Relaxed structures: CdS0.875Te0.125/CdS0.5625Se0.4375 on InP(001)

Each layer is strained to the substrate's lattice, and an alloy is one quasirandom cell.

A superlattice of the two layers (Cd48S36Se9Te3), relaxed in r2SCAN:
96
Lattice="8.3226 0 0 0 8.3226 0 0 0 36.3824" pbc="T T T"
Cd 0.161 4.17 0.645
Cd 3.994 4.117 0.677
Cd 0.006 0 0.793
Cd 4.164 0.041 0.825
S 6.252 0.001 2.285
S 2.071 4.163 2.319
Te 6.246 4.172 2.27
S 2.079 8.321 2.294
Cd 2.096 2.071 3.773
Cd 2.087 6.252 3.79
Cd 6.223 1.953 3.905
Cd 6.233 6.382 3.929
S 0.032 2.06 5.267
S 4.126 2.059 5.329
S 0.034 6.261 5.324
S 4.126 6.263 5.346
Cd 8.322 4.129 6.73
Cd 0.009 0.031 6.768
Cd 4.149 0.004 6.835
Cd 4.162 4.156 6.793
S 2.051 0.044 8.249
S 2.054 4.118 8.243
S 6.27 4.117 8.243
S 6.268 0.04 8.25
Cd 1.945 6.249 9.618
Cd 6.381 6.236 9.646
Cd 2.078 2.069 9.78
Cd 6.246 2.081 9.805
S 0.017 2.046 11.274
S 4.146 2.024 11.267
S 0.018 6.288 11.269
Te 4.148 6.276 11.278
Cd 0.119 4.171 12.667
Cd 0.002 0.006 12.832
Cd 4.015 4.001 12.83
Cd 4.172 0.134 12.995
S 2.043 0.025 14.388
S 6.289 0.029 14.401
S 2.023 4.136 14.373
Te 6.277 4.137 14.4
Cd 2.077 6.233 15.828
Cd 2.048 2.09 15.883
Cd 6.24 6.385 16.012
Cd 6.268 1.941 16.073
S 4.108 2.068 17.406
S 0.05 6.254 17.4
S 4.107 6.255 17.39
S 0.054 2.066 17.458
Cd 4.165 4.167 18.865
Cd 8.317 4.176 18.88
Cd 0.089 8.305 18.892
Cd 4.07 8.318 18.874
S 2.081 4.155 20.347
S 2.083 0.007 20.434
Se 6.238 0.006 20.376
S 6.24 4.152 20.358
Cd 2.042 6.212 21.828
Cd 2.082 2.111 21.861
Cd 6.237 2.139 21.93
Cd 6.286 6.179 21.894
S 0.024 2.094 23.36
S 4.134 2.093 23.37
S 0.027 6.231 23.376
Se 4.139 6.231 23.415
Cd 0.055 0.006 24.825
Cd 0.06 4.158 24.845
Cd 4.102 0.077 24.918
Cd 4.099 4.086 24.938
S 2.05 0.028 26.42
Se 6.269 0.028 26.418
S 2.05 4.137 26.424
Se 6.269 4.137 26.419
Cd 2.018 2.086 27.933
Cd 2.077 6.241 27.852
Cd 6.239 6.242 27.989
Cd 6.308 2.084 28.064
S 0.041 2.109 29.536
Se 4.126 2.11 29.53
Se 0.039 6.217 29.536
Se 4.119 6.213 29.535
Cd 0.044 0.063 31.022
Cd 4.12 0.002 31.097
Cd 0.012 4.1 31.119
Cd 4.157 4.158 31.198
S 2.056 0.03 32.565
Se 6.269 0.027 32.615
S 2.058 4.136 32.64
S 6.271 4.13 32.63
Cd 2.009 6.281 34.01
Cd 2.077 2.043 34.102
Cd 6.322 6.186 34.124
Cd 6.249 2.132 34.217
S 0.043 2.049 35.636
S 4.122 2.043 35.616
S 0.047 6.281 35.623
Se 4.124 6.278 35.579
